Relaxed point defects in Hf4InN (P2/m)

Each is one defect in a periodic cell, named by the atoms that it adds and removes. Nearby atoms may have rearranged, and its site needn't be the most stable one. Unless it was free, the lattice is the bulk crystal's, which may come from another functional.

Fe in place of one N atom (FeHf48In12N11), relaxed in r2SCAN:
72
Lattice="10.8362 0 -0.0323 -16.2543 -9.6822 0.0484 -19.7641 -19.3644 -12.8006" pbc="T T T"
Hf -30.61 -25.826 -12.753
Hf -25.2 -25.809 -12.777
Hf -27.901 -24.203 -12.759
Hf -22.483 -24.208 -12.775
Hf -19.782 -22.602 -12.794
Hf -14.356 -22.585 -12.801
Hf -22.483 -20.984 -12.762
Hf -17.059 -21.01 -12.753
Hf -8.976 -19.364 -12.812
Hf -27.901 -27.427 -12.746
Hf -22.477 -27.401 -12.737
N -26.961 -25.812 -11.466
N -21.532 -25.806 -11.473
N -21.543 -22.599 -11.482
N -16.113 -22.604 -11.489
N -16.112 -19.364 -11.502
N -10.736 -19.364 -11.501
Hf -20.528 -24.206 -10.261
Hf -20.545 -20.981 -10.27
Hf -15.101 -20.972 -10.291
Hf -15.101 -17.757 -10.291
Hf -9.709 -17.748 -10.303
Hf -25.946 -24.205 -10.245
Hf -23.2 -22.605 -10.062
Hf -17.78 -22.581 -10.081
Hf -17.782 -19.364 -10.072
Hf -12.373 -19.364 -10.086
Hf -12.364 -16.123 -10.095
Hf -6.944 -16.148 -10.113
In -17.014 -20.981 -7.651
Hf -19.808 -19.364 -7.69
Hf -14.357 -19.364 -7.686
In -17.014 -17.748 -7.651
In -11.588 -17.738 -7.674
Hf -14.365 -16.14 -7.67
Hf -8.958 -16.122 -7.721
In -11.594 -14.502 -7.666
In -6.176 -14.544 -7.682
Hf -8.947 -12.907 -7.686
Hf -3.54 -12.924 -7.738
In -22.424 -20.991 -7.642
In -13.59 -11.309 -5.17
Hf -10.741 -9.682 -5.153
In -2.753 -8.055 -5.203
Hf -21.638 -16.097 -5.09
In -19 -14.536 -5.082
In -13.582 -14.51 -5.098
Hf -16.22 -12.949 -5.106
Hf -10.8 -12.872 -5.065
In -8.132 -11.3 -5.11
Hf -5.387 -9.682 -5.149
In -8.132 -8.065 -5.11
Hf -16.218 -16.174 -5.049
Hf -12.566 -9.682 -2.821
Hf -1.999 -6.507 -2.668
Hf -7.415 -6.425 -2.679
Hf -18.251 -12.94 -2.647
Hf -12.836 -12.857 -2.635
Hf -15.6 -11.505 -2.571
Hf -7.339 -9.682 -2.636
Hf -4.764 -7.859 -2.603
Hf -10.008 -11.281 -2.497
Hf -10.008 -8.083 -2.497
Hf 0.738 -4.885 -2.516
Hf -4.68 -4.798 -2.5
Fe -14.526 -9.682 -1.537
N -9.03 -9.682 -1.25
N -3.674 -6.404 -1.273
N 1.744 -3.278 -1.289
N -3.649 -3.225 -1.264
N -9.067 -6.457 -1.248
Hf -10.873 -9.682 -0.021

Cr in place of one Hf atom (CrHf47In12N12, net moment 2.6 μB), relaxed in r2SCAN:
72
Lattice="10.8362 0 -0.0323 -16.2543 -9.6822 0.0484 -19.7641 -19.3644 -12.8006" pbc="T T T"
Hf -17.121 -20.962 -12.764
Hf -33.375 -27.449 -12.715
N -10.601 -19.364 -11.608
N -26.932 -25.833 -11.497
N -21.529 -25.825 -11.505
N -21.514 -22.578 -11.513
N -16.111 -22.586 -11.521
N -16.131 -19.364 -11.521
Hf -9.643 -17.773 -10.357
Hf -25.918 -24.205 -10.268
Hf -20.5 -24.206 -10.284
Hf -20.479 -20.956 -10.325
Hf -15.097 -20.977 -10.29
Hf -15.097 -17.752 -10.29
Hf -12.32 -19.364 -10.173
Hf -23.17 -22.572 -10.102
Hf -17.754 -22.596 -10.088
Hf -17.75 -19.364 -10.055
Hf -12.334 -16.157 -10.134
Hf -6.918 -16.133 -10.12
In -22.418 -20.966 -7.661
Hf -19.776 -19.364 -7.694
Hf -14.359 -19.364 -7.718
In -11.581 -17.763 -7.694
Hf -14.363 -16.129 -7.705
Hf -8.946 -16.147 -7.716
In -11.585 -14.537 -7.673
In -6.167 -14.51 -7.689
Hf -8.945 -12.917 -7.721
Hf -3.528 -12.9 -7.732
In -17.003 -20.984 -7.636
In -17.003 -17.744 -7.636
Hf -21.654 -16.147 -5.053
Hf -16.237 -16.129 -5.063
In -19.015 -14.537 -5.095
In -13.597 -14.51 -5.112
Hf -16.236 -12.9 -5.069
Hf -10.819 -12.917 -5.08
In -13.601 -11.284 -5.091
In -8.179 -11.302 -5.148
Hf -10.823 -9.682 -5.066
Hf -5.407 -9.682 -5.09
In -8.179 -8.062 -5.148
In -2.765 -8.081 -5.123
Hf -18.264 -12.914 -2.665
Hf -12.849 -12.889 -2.65
Hf -7.432 -9.682 -2.729
Hf -7.428 -6.451 -2.697
Hf -2.012 -6.475 -2.682
Hf -12.862 -9.682 -2.611
Hf -10.085 -11.294 -2.495
Hf -10.085 -8.07 -2.495
Hf -4.703 -8.091 -2.46
Hf -4.682 -4.84 -2.501
Hf 0.736 -4.842 -2.517
Hf -15.539 -11.273 -2.427
N -9.051 -9.682 -1.264
N -9.071 -6.461 -1.264
N -3.668 -6.469 -1.271
N -3.653 -3.221 -1.28
N 1.75 -3.213 -1.287
N -14.582 -9.682 -1.177
Hf 8.193 -1.598 -0.069
Hf -8.061 -8.084 -0.021
Hf -10.836 -6.471 0.032
Hf -5.418 -6.428 0.016
Hf -8.127 -4.841 0.024
Hf -2.709 -4.841 0.008
Hf 0 -3.254 0
Hf 5.418 -3.211 -0.016
Cr 0 0 0
Hf 5.418 0 -0.016

Cr in place of one In atom (CrHf48In11N12, net moment 3.2 μB), relaxed in r2SCAN:
72
Lattice="10.8362 0 -0.0323 -16.2543 -9.6822 0.0484 -19.7641 -19.3644 -12.8006" pbc="T T T"
Hf -25.178 -25.817 -12.78
Hf -19.76 -19.363 -12.796
N -26.943 -25.819 -11.487
N -21.524 -25.816 -11.505
N -21.525 -22.587 -11.503
N -16.107 -22.592 -11.519
N -16.106 -19.364 -11.521
N -10.689 -19.361 -11.535
Hf -25.933 -24.207 -10.259
Hf -20.514 -24.203 -10.279
Hf -20.515 -20.973 -10.275
Hf -15.095 -20.977 -10.295
Hf -15.101 -17.749 -10.289
Hf -9.68 -17.749 -10.305
Hf -23.181 -22.587 -10.079
Hf -17.763 -22.592 -10.095
Hf -17.757 -19.36 -10.089
Hf -12.351 -19.361 -10.117
Hf -12.351 -16.136 -10.117
Hf -6.921 -16.138 -10.121
In -17.004 -20.987 -7.654
Hf -14.379 -19.362 -7.704
Hf -19.773 -19.34 -7.654
In -11.595 -17.749 -7.678
Hf -8.937 -16.158 -7.686
Hf -14.379 -16.136 -7.704
In -11.585 -14.531 -7.673
In -6.168 -14.51 -7.687
Hf -8.946 -12.915 -7.708
Hf -3.528 -12.9 -7.724
In -22.421 -20.967 -7.64
In -17.062 -17.749 -7.591
Hf -21.62 -16.164 -5.052
Hf -16.236 -16.128 -5.074
In -18.995 -14.589 -5.093
In -13.578 -14.524 -5.121
Hf -16.207 -12.894 -5.063
Hf -10.789 -12.921 -5.079
In -8.16 -11.292 -5.138
In -13.577 -11.226 -5.109
Hf -10.818 -9.687 -5.09
Hf -5.365 -9.651 -5.1
In -8.174 -8.067 -5.137
Cr -2.744 -8.067 -5.103
Hf -18.256 -12.904 -2.664
Hf -12.838 -12.912 -2.68
Hf -12.828 -9.667 -2.68
Hf -7.415 -9.679 -2.69
Hf -7.415 -6.454 -2.69
Hf -1.992 -6.466 -2.712
Hf -15.497 -11.295 -2.474
Hf -10.085 -11.294 -2.493
Hf -10.097 -8.066 -2.504
Hf -4.648 -8.066 -2.5
Hf -4.662 -4.838 -2.506
Hf 0.751 -4.839 -2.525
N -14.488 -9.682 -1.254
N -9.065 -9.677 -1.269
N -9.065 -6.456 -1.27
N -3.652 -6.451 -1.286
N -3.649 -3.224 -1.283
N 1.769 -3.226 -1.299
Hf -10.835 -9.679 0.025
Hf -8.129 -8.066 0.024
Hf -2.71 -8.067 0.006
Hf 0.001 -6.454 -0.007
Hf -2.707 -4.84 0.006
Hf 2.709 -4.839 -0.008
Hf 0.002 -3.226 0
Hf 5.42 -3.224 -0.017
Hf 2.711 -1.611 -0.011
Hf 8.127 -1.612 -0.024

Cr in place of one N atom (CrHf48In12N11, net moment 1.2 μB), relaxed in r2SCAN:
72
Lattice="10.8362 0 -0.0323 -16.2543 -9.6822 0.0484 -19.7641 -19.3644 -12.8006" pbc="T T T"
Hf -27.855 -27.427 -12.77
Hf -22.505 -27.425 -12.754
Hf -27.895 -24.201 -12.75
Hf -22.477 -24.21 -12.767
Hf -14.366 -22.56 -12.792
Hf -22.437 -20.984 -12.786
Hf -17.086 -20.986 -12.77
Hf -30.62 -25.851 -12.744
Hf -25.191 -25.764 -12.731
Hf -19.773 -22.647 -12.747
N -26.964 -25.811 -11.457
N -21.546 -25.822 -11.471
N -21.546 -22.6 -11.473
N -16.128 -22.589 -11.487
N -16.114 -19.364 -11.524
N -10.675 -19.364 -11.53
Hf -20.529 -20.978 -10.275
Hf -15.11 -20.97 -10.287
Hf -15.11 -17.759 -10.287
Hf -9.692 -17.751 -10.307
Hf -25.95 -24.196 -10.232
Hf -20.532 -24.215 -10.248
Hf -23.203 -22.59 -10.063
Hf -17.783 -22.586 -10.075
Hf -17.774 -19.364 -10.082
Hf -12.351 -19.364 -10.111
Hf -12.367 -16.139 -10.095
Hf -6.947 -16.143 -10.108
In -17.002 -20.978 -7.654
Hf -19.793 -19.364 -7.676
Hf -14.33 -19.364 -7.699
In -17.002 -17.751 -7.654
In -11.577 -17.747 -7.674
Hf -14.359 -16.13 -7.663
Hf -8.953 -16.136 -7.699
In -11.591 -14.505 -7.663
In -6.173 -14.542 -7.679
Hf -8.941 -12.916 -7.679
Hf -3.534 -12.911 -7.715
In -22.413 -20.982 -7.642
Hf -10.739 -9.682 -5.166
Hf -21.656 -16.08 -5.087
In -19.018 -14.556 -5.076
In -13.6 -14.491 -5.092
Hf -16.238 -12.967 -5.103
In -13.608 -11.268 -5.101
In -8.125 -11.312 -5.122
Hf -5.39 -9.682 -5.113
In -8.125 -8.052 -5.122
In -2.771 -8.097 -5.133
Hf -16.241 -16.183 -5.033
Hf -10.823 -12.864 -5.049
Hf -12.341 -9.682 -2.776
Hf -18.275 -12.976 -2.652
Hf -7.362 -9.682 -2.668
Hf -7.438 -6.389 -2.684
Hf -12.877 -12.821 -2.614
Hf -4.913 -7.786 -2.553
Hf -2.041 -6.543 -2.646
Hf -15.749 -11.578 -2.521
Hf -9.964 -11.291 -2.5
Hf -9.964 -8.073 -2.5
Hf 0.721 -4.906 -2.508
Hf -4.697 -4.776 -2.492
Cr -3.629 -9.682 -2.019
N -3.705 -6.392 -1.256
N 1.713 -3.29 -1.272
N -9.008 -9.682 -1.246
N -9.073 -6.454 -1.231
N -3.655 -3.228 -1.247
Hf -10.835 -9.682 0.014
Hf -5.415 -9.682 -0.038
